Relaxed crystal structures

AgCd2InSe4 (I-42m), relaxed in HSEsol:
{"group": "I-42m", "cell": {"a": 6.075, "c": 11.937}, "sites": [["Ag", "2a", 0, 0, 0], ["Cd", "4d", 0, 0.5, 0.25], ["In", "2b", 0, 0, 0.5], ["Se", "8i", 0.2465, 0.2465, 0.3769]]}

Ag4Cd8In4TeSe15 (Pm), relaxed in HSEsol:
{"group": "Pm", "cell": {"a": 8.622, "b": 8.628, "c": 11.991, "beta": 90.15}, "sites": [["Ag", "1a", 0, 0, 0], ["Ag", "1b", 0.4962, 0.5, -0.0028], ["Ag", "1a", 0.5146, 0, 0.5108], ["Ag", "1b", -0.0005, 0.5, 0.4998], ["In", "1a", 0.9924, 0, 0.5049], ["In", "1b", 0.4993, 0.5, 0.4996], ["In", "1a", 0.4994, 0, -0.001], ["In", "1b", -0.0038, 0.5, -0.0015], ["Cd", "2c", 0.2515, 0.2597, 0.2425], ["Cd", "2c", 0.7503, 0.2504, 0.2501], ["Cd", "2c", 0.2469, 0.2499, 0.7502], ["Cd", "2c", 0.7482, 0.2509, 0.7521], ["Te", "1a", 0.2555, 0, 0.3775], ["Se", "1a", 0.7525, 0, 0.376], ["Se", "1a", 0.7456, 0, 0.8768], ["Se", "1a", 0.2524, 0, 0.8765], ["Se", "1b", 0.7451, 0.5, 0.3767], ["Se", "1b", 0.2524, 0.5, 0.3767], ["Se", "1b", 0.2423, 0.5, 0.8761], ["Se", "1b", 0.7503, 0.5, 0.877], ["Se", "2c", 0.9955, 0.2483, 0.6249], ["Se", "2c", 0.4985, 0.2571, 0.626], ["Se", "2c", 0.5033, 0.2479, 0.1197], ["Se", "2c", 0.9978, 0.2547, 0.1212]]}

Ag4MgCd8In3Se15I (Pm), relaxed in HSEsol:
{"group": "Pm", "cell": {"a": 8.602, "b": 8.626, "c": 12.018, "beta": 90.08}, "sites": [["Ag", "1a", 0, 0, 0], ["Ag", "1b", 0.4973, 0.5, 0.0007], ["Ag", "1a", 0.5352, 0, 0.5171], ["Ag", "1b", -0.0068, 0.5, 0.5068], ["Mg", "1a", 0.9772, 0, 0.5157], ["In", "1b", 0.5024, 0.5, 0.5026], ["In", "1a", 0.4993, 0, -0.0026], ["In", "1b", -0.0035, 0.5, -0.0014], ["Cd", "2c", 0.2542, 0.2746, 0.2372], ["Cd", "2c", 0.7507, 0.2484, 0.254], ["Cd", "2c", 0.2431, 0.2515, 0.7513], ["Cd", "2c", 0.7543, 0.2525, 0.7514], ["I", "1a", 0.2488, 0, 0.3788], ["Se", "1a", 0.7594, 0, 0.3751], ["Se", "1a", 0.7463, 0, 0.8768], ["Se", "1a", 0.2523, 0, 0.8769], ["Se", "1b", 0.7452, 0.5, 0.3772], ["Se", "1b", 0.2505, 0.5, 0.3817], ["Se", "1b", 0.245, 0.5, 0.8793], ["Se", "1b", 0.7494, 0.5, 0.8791], ["Se", "2c", 0.9984, 0.2469, 0.625], ["Se", "2c", 0.4983, 0.2567, 0.6279], ["Se", "2c", 0.5059, 0.246, 0.121], ["Se", "2c", 0.9981, 0.2544, 0.1227]]}

Ag4MgCd8In3Se15I (Pm), relaxed in r2SCAN:
{"group": "Pm", "cell": {"a": 8.72, "b": 8.731, "c": 12.113, "beta": 90.24}, "sites": [["Ag", "1a", 0, 0, 0], ["Ag", "1b", 0.4957, 0.5, 0.0128], ["Ag", "1a", 0.5376, 0, 0.5263], ["Ag", "1b", 0.9983, 0.5, 0.5081], ["In", "1a", 0.9724, 0, 0.5246], ["In", "1b", 0.5023, 0.5, 0.509], ["Mg", "1a", 0.5019, 0, 0.0049], ["In", "1b", -0.0028, 0.5, 0.0042], ["Cd", "2c", 0.2607, 0.2807, 0.2375], ["Cd", "2c", 0.7504, 0.257, 0.2549], ["Cd", "2c", 0.2488, 0.2439, 0.7632], ["Cd", "2c", 0.7484, 0.2471, 0.7638], ["I", "1a", 0.2468, 0, 0.3854], ["Se", "1a", 0.7571, 0, 0.3785], ["Se", "1a", 0.7427, 0, 0.8855], ["Se", "1a", 0.258, 0, 0.8874], ["Se", "1b", 0.7465, 0.5, 0.3863], ["Se", "1b", 0.2526, 0.5, 0.3874], ["Se", "1b", 0.2445, 0.5, 0.8838], ["Se", "1b", 0.7491, 0.5, 0.8855], ["Se", "2c", 0.9976, 0.2508, 0.6339], ["Se", "2c", 0.4981, 0.2572, 0.6339], ["Se", "2c", 0.5086, 0.2411, 0.1264], ["Se", "2c", 1.0007, 0.2543, 0.1284]]}

LiAg4Cd7In4Se15I (P1), relaxed in HSEsol:
{"group": "P1", "cell": {"a": 8.611, "b": 8.615, "c": 11.95, "alpha": 89.99, "beta": 90.27, "gamma": 89.98}, "sites": [["Ag", "1a", 0, 0, 0], ["Ag", "1a", 0.4784, 0.4998, 1.0013], ["Ag", "1a", 0.5234, 0.0077, 0.5248], ["Ag", "1a", 0.988, 0.4904, 0.5098], ["In", "1a", 0.9602, 0.0027, 0.5273], ["In", "1a", 0.495, 0.4962, 0.5104], ["In", "1a", 0.4882, -0.001, 0.9989], ["In", "1a", 0.9922, 0.5008, 0.9984], ["Cd", "1a", 0.247, 0.2771, 0.2393], ["Cd", "1a", 0.2467, 0.7225, 0.2396], ["Cd", "1a", 0.7463, 0.2547, 0.2552], ["Cd", "1a", 0.7462, 0.7451, 0.2551], ["Li", "1a", 0.2412, 0.2491, 0.7571], ["Cd", "1a", 0.2412, 0.7505, 0.7647], ["Cd", "1a", 0.7375, 0.2527, 0.7539], ["Cd", "1a", 0.7376, 0.7481, 0.7588], ["I", "1a", 0.2362, -0.0004, 0.3843], ["Se", "1a", 0.746, -0.0003, 0.3782], ["Se", "1a", 0.7398, 0.001, 0.8824], ["Se", "1a", 0.2471, 0.0087, 0.8764], ["Se", "1a", 0.7378, 0.5, 0.3837], ["Se", "1a", 0.244, 0.4997, 0.3865], ["Se", "1a", 0.2321, 0.4911, 0.8757], ["Se", "1a", 0.7383, 0.4993, 0.8846], ["Se", "1a", -0.0041, 0.2472, 0.6388], ["Se", "1a", 0.9892, 0.7468, 0.6321], ["Se", "1a", 0.4813, 0.2585, 0.6362], ["Se", "1a", 0.4878, 0.7459, 0.6302], ["Se", "1a", 0.499, 0.245, 0.1253], ["Se", "1a", 0.4987, 0.7537, 0.1255], ["Se", "1a", 0.9914, 0.2546, 0.1252], ["Se", "1a", 0.9913, 0.7463, 0.1253]]}

Ag4CuCd7In4Se15I (P1), relaxed in HSEsol:
{"group": "P1", "cell": {"a": 8.584, "b": 8.591, "c": 11.931, "alpha": 90, "beta": 90.27, "gamma": 90.03}, "sites": [["Ag", "1a", 0.998, 0.002, 0.995], ["Ag", "1a", 0.5153, 0.506, 0.9964], ["Ag", "1a", 0.5369, 0.0113, 0.5213], ["Ag", "1a", 1.0066, 0.4954, 0.5055], ["In", "1a", 0.9763, 0.0101, 0.5263], ["In", "1a", 0.5113, 0.4984, 0.5079], ["In", "1a", 0.515, 0.0069, 0.9926], ["In", "1a", 0.9989, 0.5012, 0.9928], ["Cd", "1a", 0.2639, 0.28, 0.2347], ["Cd", "1a", 0.2644, 0.7263, 0.2336], ["Cd", "1a", 0.7637, 0.2588, 0.2521], ["Cd", "1a", 0.7636, 0.7502, 0.252], ["Cd", "1a", 0.2589, 0.2543, 0.7488], ["Cd", "1a", 0.2574, 0.7546, 0.7545], ["Cu", "1a", 0.7561, 0.2544, 0.7533], ["Cd", "1a", 0.7544, 0.7509, 0.762], ["I", "1a", 0.2522, 0.0038, 0.3808], ["Se", "1a", 0.7626, 0.0045, 0.3758], ["Se", "1a", 0.7536, 0.0189, 0.8661], ["Se", "1a", 0.2592, 0.0057, 0.8791], ["Se", "1a", 0.7544, 0.5045, 0.3804], ["Se", "1a", 0.2613, 0.5034, 0.382], ["Se", "1a", 0.2543, 0.5033, 0.8794], ["Se", "1a", 0.7586, 0.4867, 0.8681], ["Se", "1a", 0.9913, 0.2569, 0.6398], ["Se", "1a", 1.0034, 0.7517, 0.6284], ["Se", "1a", 0.5215, 0.2619, 0.6375], ["Se", "1a", 0.5067, 0.7493, 0.6269], ["Se", "1a", 0.5169, 0.2511, 0.1211], ["Se", "1a", 0.5176, 0.7604, 0.1199], ["Se", "1a", 1.0079, 0.2562, 0.1208], ["Se", "1a", 1.0072, 0.7481, 0.1196]]}

Ag4CuCd7In4Se15At (P1), relaxed in HSEsol:
{"group": "P1", "cell": {"a": 8.598, "b": 8.603, "c": 11.947, "alpha": 89.97, "beta": 90.24, "gamma": 90.04}, "sites": [["Ag", "1a", 0.998, 0.002, 0.995], ["Ag", "1a", 0.5153, 0.5055, 0.996], ["Ag", "1a", 0.5509, 0.0118, 0.5295], ["Ag", "1a", 0.0085, 0.4952, 0.5064], ["In", "1a", 0.9775, 0.0094, 0.5272], ["In", "1a", 0.5118, 0.4984, 0.5079], ["In", "1a", 0.5153, 0.0065, 0.9931], ["In", "1a", 0.9986, 0.5009, 0.9932], ["Cd", "1a", 0.2637, 0.2817, 0.2333], ["Cd", "1a", 0.264, 0.7241, 0.2317], ["Cd", "1a", 0.7633, 0.2585, 0.2528], ["Cd", "1a", 0.7632, 0.7491, 0.2527], ["Cd", "1a", 0.2575, 0.2539, 0.7497], ["Cd", "1a", 0.2567, 0.7544, 0.7552], ["Cu", "1a", 0.7564, 0.2539, 0.7539], ["Cd", "1a", 0.7543, 0.7498, 0.7632], ["At", "1a", 0.261, 0.003, 0.3837], ["Se", "1a", 0.7646, 0.0039, 0.3762], ["Se", "1a", 0.7535, 0.0182, 0.8666], ["Se", "1a", 0.2595, 0.0053, 0.8798], ["Se", "1a", 0.7554, 0.5038, 0.3814], ["Se", "1a", 0.2621, 0.5033, 0.3819], ["Se", "1a", 0.2539, 0.503, 0.8801], ["Se", "1a", 0.759, 0.4857, 0.8687], ["Se", "1a", 0.9906, 0.2564, 0.6405], ["Se", "1a", 0.0029, 0.751, 0.6297], ["Se", "1a", 0.5211, 0.2643, 0.6397], ["Se", "1a", 0.507, 0.7478, 0.6285], ["Se", "1a", 0.5176, 0.2509, 0.121], ["Se", "1a", 0.5185, 0.7595, 0.1196], ["Se", "1a", 0.0073, 0.2563, 0.121], ["Se", "1a", 0.0062, 0.7476, 0.1196]]}
